Relaxed crystal structures

La4COBr2 (P-3m1), relaxed in r2SCAN:
{"group": "P-3m1", "cell": {"a": 3.819, "c": 15.18}, "sites": [["La", "2d", "1/3", "2/3", 0.0939], ["La", "2d", "1/3", "2/3", 0.4118], ["Br", "2d", "1/3", "2/3", 0.7398], ["C", "1a", 0, 0, 0], ["O", "1b", 0, 0, 0.5]]}

La4CON2 (R-3m), relaxed in r2SCAN:
{"group": "R-3m", "cell": {"a": 3.78, "c": 36.947}, "sites": [["La", "6c", 0, 0, 0.3744], ["La", "6c", 0, 0, 0.124], ["N", "6c", 0, 0, 0.242], ["C", "3a", 0, 0, 0], ["O", "3b", 0, 0, 0.5]]}

Sc4CON2 (P4/mmm), relaxed in r2SCAN:
{"group": "P4/mmm", "cell": {"a": 3.198, "c": 9.116}, "sites": [["Sc", "1c", 0.5, 0.5, 0], ["Sc", "2g", 0, 0, 0.2452], ["Sc", "1d", 0.5, 0.5, 0.5], ["N", "2h", 0.5, 0.5, 0.2646], ["C", "1a", 0, 0, 0], ["O", "1b", 0, 0, 0.5]]}

La4CON2 (I4/mmm), relaxed in PBEsol:
{"group": "I4/mmm", "cell": {"a": 7.379, "c": 10.747}, "sites": [["La", "4e", 0, 0, 0.2728], ["La", "8h", 0.2367, 0.2367, 0], ["La", "4d", 0, 0.5, 0.25], ["C", "4e", 0, 0, 0.0626], ["O", "4c", 0, 0.5, 0], ["N", "8f", 0.25, 0.25, 0.25]]}

Y4CON2 (R-3m), relaxed in PBEsol:
{"group": "R-3m", "cell": {"a": 3.468, "c": 33.879}, "sites": [["Y", "6c", 0, 0, 0.3745], ["Y", "6c", 0, 0, 0.1231], ["N", "6c", 0, 0, 0.2442], ["C", "3a", 0, 0, 0], ["O", "3b", 0, 0, 0.5]]}

Sc4CON2 (R-3m), relaxed in r2SCAN:
{"group": "R-3m", "cell": {"a": 3.219, "c": 31.537}, "sites": [["Sc", "6c", 0, 0, 0.3736], ["Sc", "6c", 0, 0, 0.1223], ["N", "6c", 0, 0, 0.2446], ["C", "3a", 0, 0, 0], ["O", "3b", 0, 0, 0.5]]}

Sc4CON2 (R-3m), relaxed in r2SCAN:
{"group": "R-3m", "cell": {"a": 3.209, "c": 63.06}, "sites": [["Sc", "6c", 0, 0, 0.3125], ["Sc", "6c", 0, 0, 0.0617], ["Sc", "6c", 0, 0, 0.4362], ["Sc", "6c", 0, 0, 0.1866], ["N", "6c", 0, 0, 0.3773], ["N", "6c", 0, 0, 0.248], ["O", "6c", 0, 0, 0.1241], ["C", "3a", 0, 0, 0], ["C", "3b", 0, 0, 0.5]]}

Y4CON2 (R-3m), relaxed in r2SCAN:
{"group": "R-3m", "cell": {"a": 3.491, "c": 68.399}, "sites": [["Y", "6c", 0, 0, 0.3122], ["Y", "6c", 0, 0, 0.0621], ["Y", "6c", 0, 0, 0.4367], ["Y", "6c", 0, 0, 0.1867], ["N", "6c", 0, 0, 0.3776], ["N", "6c", 0, 0, 0.2476], ["O", "6c", 0, 0, 0.124], ["C", "3a", 0, 0, 0], ["C", "3b", 0, 0, 0.5]]}

Y4CON2 (R-3m), relaxed in PBEsol:
{"group": "R-3m", "cell": {"a": 3.465, "c": 67.665}, "sites": [["Y", "6c", 0, 0, 0.3115], ["Y", "6c", 0, 0, 0.063], ["Y", "6c", 0, 0, 0.4373], ["Y", "6c", 0, 0, 0.1881], ["N", "6c", 0, 0, 0.3722], ["N", "6c", 0, 0, 0.2528], ["C", "6c", 0, 0, 0.1249], ["O", "3a", 0, 0, 0], ["O", "3b", 0, 0, 0.5]]}

Sc4CON2 (P-3m1), relaxed in PBEsol:
{"group": "P-3m1", "cell": {"a": 3.179, "c": 31.281}, "sites": [["Sc", "2d", "1/3", "2/3", 0.0437], ["Sc", "2c", 0, 0, 0.1252], ["Sc", "2d", "1/3", "2/3", 0.7931], ["Sc", "2d", "1/3", "2/3", 0.289], ["Sc", "2c", 0, 0, 0.3764], ["Sc", "2d", "1/3", "2/3", 0.5432], ["N", "2d", "1/3", "2/3", 0.9131], ["N", "2d", "1/3", "2/3", 0.1695], ["N", "2c", 0, 0, 0.2523], ["O", "2d", "1/3", "2/3", 0.6697], ["O", "1b", 0, 0, 0.5], ["C", "1a", 0, 0, 0], ["C", "2d", "1/3", "2/3", 0.4157]]}

Lu4CON2 (R-3m), relaxed in r2SCAN:
{"group": "R-3m", "cell": {"a": 3.388, "c": 66.411}, "sites": [["Lu", "6c", 0, 0, 0.3125], ["Lu", "6c", 0, 0, 0.0618], ["Lu", "6c", 0, 0, 0.4364], ["Lu", "6c", 0, 0, 0.1865], ["N", "6c", 0, 0, 0.3772], ["N", "6c", 0, 0, 0.248], ["O", "6c", 0, 0, 0.1241], ["C", "3a", 0, 0, 0], ["C", "3b", 0, 0, 0.5]]}
